Relaxed structures: Fm-3m LaMg3(110) on F-43m NiMnSb(110)

2 cells of LaMg3(110) on 3 of NiMnSb(110), with [001] along [1-1-2]; the film is strained by −3.8% and −3.8% in the plane and +2.2% along its normal. The learned potential PET-MAD placed the film on the substrate, for up to three pairs of terminations. DFT then relaxed up to 6 Å on each side of the interface, with the rest of the substrate held and the rest of the film rigid, and the same atoms of each slab alone.

The interface (10 La, 30 Mg, 18 Mn, 18 Ni and 18 Sb atoms), relaxed in r2SCAN+rVV10:
94
Lattice="4.1483 5.8666 0 -8.2965 5.8666 0 0 0 38.4" pbc="T T F"
Ni 0 1.467 7.336
Mn -2.074 2.933 7.336
Mn 2.074 2.933 7.336
Sb -6.222 5.867 7.336
Sb -2.074 5.867 7.336
Sb 2.074 5.867 7.336
Ni -4.148 7.333 7.336
Ni 0 7.333 7.336
Mn -2.074 8.8 7.336
Mn 0 0 9.41
Sb -4.148 2.933 9.41
Sb 0 2.933 9.41
Ni -6.222 4.4 9.41
Ni -2.074 4.4 9.41
Ni 2.074 4.4 9.41
Mn -4.148 5.867 9.41
Mn 0 5.867 9.41
Sb -4.148 8.8 9.41
Ni 0 1.467 11.484
Mn -2.074 2.933 11.484
Mn 2.074 2.933 11.484
Sb -6.222 5.867 11.484
Sb -2.074 5.867 11.484
Sb 2.074 5.867 11.484
Ni -4.148 7.333 11.484
Ni 0 7.333 11.484
Mn -2.074 8.8 11.484
Mn -0.002 5.872 13.547
Mn 0.007 0.017 13.57
Sb -4.143 2.949 13.557
Sb 0.001 2.939 13.563
Ni -6.222 4.413 13.585
Ni -2.07 4.406 13.571
Ni 2.078 4.405 13.554
Mn -4.156 5.877 13.575
Sb -4.139 8.808 13.558
Sb 2.085 5.915 15.605
Ni -4.136 7.341 15.64
Ni 0.004 7.334 15.607
Mn -6.214 8.807 15.607
Ni 0.018 1.487 15.665
Mn -2.053 2.966 15.677
Sb -6.233 5.864 15.696
Sb -2.043 5.87 15.652
Mn -2.078 8.819 15.671
Ni 2.095 4.44 17.612
Mn -4.109 5.794 17.583
Mn 0.021 5.814 17.706
Sb 0.026 8.757 17.677
Mn -0.005 0.042 17.779
Sb 0.035 2.914 17.795
Ni -2.09 4.452 17.801
Sb -4.171 8.822 17.761
Ni -6.165 4.41 17.853
Mg -5.527 6.951 19.709
La -2.116 7.358 19.82
Mg 1.21 7.402 19.976
Mg -1.136 4.337 20.188
La 2.076 4.296 20.239
Mg -4.1 4.419 20.22
Mg -3.035 10.418 20.2
Mg -0.056 1.47 20.499
Mg -1.158 8.719 22.736
Mg -3.012 5.991 22.767
La -2.143 2.937 22.915
Mg 1.012 2.996 22.947
Mg 3.089 5.831 22.935
La -6.184 5.909 22.885
Mg -0.001 5.883 22.854
Mg -4.166 8.821 22.864
Mg -0.007 1.492 25.555
Mg -4.155 4.425 25.555
Mg -1.077 4.379 25.553
La 2.066 4.424 25.553
Mg -5.225 7.312 25.553
La -2.082 7.357 25.553
Mg 1.063 7.404 25.553
Mg -3.086 10.337 25.553
Mg 1.087 3.024 28.188
Mg 3.061 5.819 28.185
Mg -3.062 5.957 28.188
Mg -1.087 8.753 28.185
La -2.075 2.956 28.265
La -6.224 5.89 28.265
Mg -0.001 5.887 28.261
Mg -4.149 8.821 28.261
Mg -0.004 1.486 30.641
Mg -4.152 4.42 30.641
La 2.07 4.423 30.891
La -2.078 7.356 30.891
Mg -1.119 4.311 31.009
Mg -5.268 7.245 31.009
Mg 1.114 7.469 31.008
Mg -3.035 10.402 31.008

The strained slab of Fm-3m LaMg3(110) alone (10 La and 30 Mg atoms), relaxed in r2SCAN+rVV10:
40
Lattice="4.1483 5.8666 0 -8.2965 5.8666 0 0 0 24" pbc="T T F"
Mg -1.102 4.337 6.439
Mg -5.251 7.269 6.439
Mg 1.112 7.468 6.439
Mg -3.036 10.402 6.441
La 2.08 4.435 6.696
La -2.07 7.369 6.695
Mg 0.005 1.502 6.909
Mg -4.143 4.435 6.908
La -2.067 2.968 9.279
La -6.216 5.902 9.28
Mg 0.006 5.902 9.307
Mg -4.142 8.835 9.308
Mg 1.074 3.01 9.395
Mg -3.075 5.943 9.395
Mg 3.088 5.859 9.396
Mg -1.06 8.793 9.395
Mg 0 1.506 12.03
Mg -4.148 4.44 12.03
Mg -1.07 4.393 12.027
La 2.074 4.439 12.028
Mg -5.218 7.327 12.027
La -2.075 7.372 12.028
Mg 1.07 7.419 12.028
Mg -3.078 10.352 12.028
La -2.068 2.971 14.739
Mg 1.094 3.039 14.662
Mg 3.069 5.834 14.66
La -6.216 5.904 14.739
Mg 0.006 5.902 14.735
Mg -3.054 5.972 14.662
Mg -4.142 8.835 14.735
Mg -1.08 8.768 14.66
Mg 0.004 1.501 17.116
Mg -4.144 4.434 17.116
La 2.078 4.438 17.366
La -2.071 7.371 17.366
Mg -1.112 4.326 17.484
Mg -5.26 7.259 17.484
Mg 1.121 7.483 17.483
Mg -3.027 10.417 17.483
